Relaxed point defects in SrNbO3 (Pnma)

Each is one defect in a periodic cell, named by the atoms that it adds and removes. Nearby atoms may have rearranged, and its site needn't be the most stable one. Unless it was free, the lattice is the bulk crystal's, which may come from another functional.

One interstitial Br atom (BrNb16O48Sr16, net moment 0.2 μB), relaxed in r2SCAN with the lattice free:
81
Lattice="-11.4889 0.0117 0.1208 -5.6755 -8.0429 -5.7028 22.9944 -16.1307 -0.2282" pbc="T T T"
Sr 14.423 -22.188 -5.835
Sr 8.638 -22.056 -5.755
Nb 11.566 -20.158 -5.831
Sr 8.71 -18.13 -5.781
Nb 5.716 -16.118 -5.804
Nb 5.799 -20.188 -5.731
O 0.169 -18.117 -5.729
Sr -2.828 -14.137 -5.725
Nb 0.041 -12.047 -5.709
Sr -2.943 -10.171 -5.685
Nb -5.692 -8.064 -5.658
O 5.929 -22.185 -5.591
Sr 2.891 -18.087 -5.616
Nb 0.004 -16.094 -5.638
Sr 2.876 -14.13 -5.609
Nb -5.726 -12.062 -5.636
Sr -8.613 -9.957 -5.64
O -5.562 -14.087 -5.534
O -0.14 -14.071 -5.529
O 4.096 -16.14 -4.522
O 12.95 -20.19 -4.365
O 15.825 -20.186 -4.425
O 10.092 -20.096 -4.368
O 7.252 -16.288 -4.433
O -9.809 -7.987 -4.423
O 7.227 -19.982 -4.327
O 10.11 -16.296 -4.319
O 4.319 -12.081 -4.327
O -1.418 -11.778 -4.261
O 1.462 -16.074 -4.206
O 1.447 -12.121 -4.244
O -4.326 -11.872 -4.17
O -4.318 -8.287 -4.219
O -7.082 -8.07 -4.113
Br -0.968 -8.297 -3.905
O 8.665 -14.069 -3.225
Sr 17.309 -18.324 -3.115
Nb 8.647 -16.104 -2.972
Sr 5.877 -13.893 -2.985
O -3.035 -6.05 -2.992
Sr 11.568 -18.053 -2.939
O 14.461 -18.139 -2.914
Sr 11.552 -14.248 -2.931
Nb 8.647 -12.047 -2.895
O 2.824 -10.081 -2.882
Sr 5.688 -10.034 -2.852
Nb 2.803 -8.075 -2.913
Nb 14.592 -16.128 -2.845
O 3.031 -14.112 -2.772
Nb 2.931 -12.107 -2.845
Nb -2.872 -4.053 -2.774
O 8.662 -18.137 -2.715
O -8.625 -6.05 -2.706
Sr -5.825 -6.043 -2.746
Sr 0.1 -5.848 -2.68
Nb -8.597 -4.027 -2.722
Sr 0.192 -10.485 -2.592
Nb -3.098 -8.026 -2.616
O 5.162 -16.097 -2.399
O -2.996 -10.05 -2.42
O 12.769 -16.132 -1.645
O 10.046 -15.93 -1.472
O 10.117 -12.292 -1.527
O 4.365 -11.96 -1.457
O 1.304 -8.064 -1.517
O 7.414 -15.876 -1.446
O 7.237 -12.246 -1.413
O 13.001 -12.174 -1.445
O 6.97 -7.867 -1.415
O -1.448 -4.234 -1.372
O 1.435 -4.015 -1.376
O 4.171 -8.103 -1.342
O -4.319 -4.194 -1.327
O -7.182 -4.077 -1.31
O -1.633 -7.782 -1.234
O 15.133 -16.149 -0.832
Nb 17.21 -16.097 -0.616
O 17.083 -14.123 -0.281
O -5.608 -1.988 -0.267
O 11.324 -10.106 -0.172
O -0.178 -2.022 -0.101
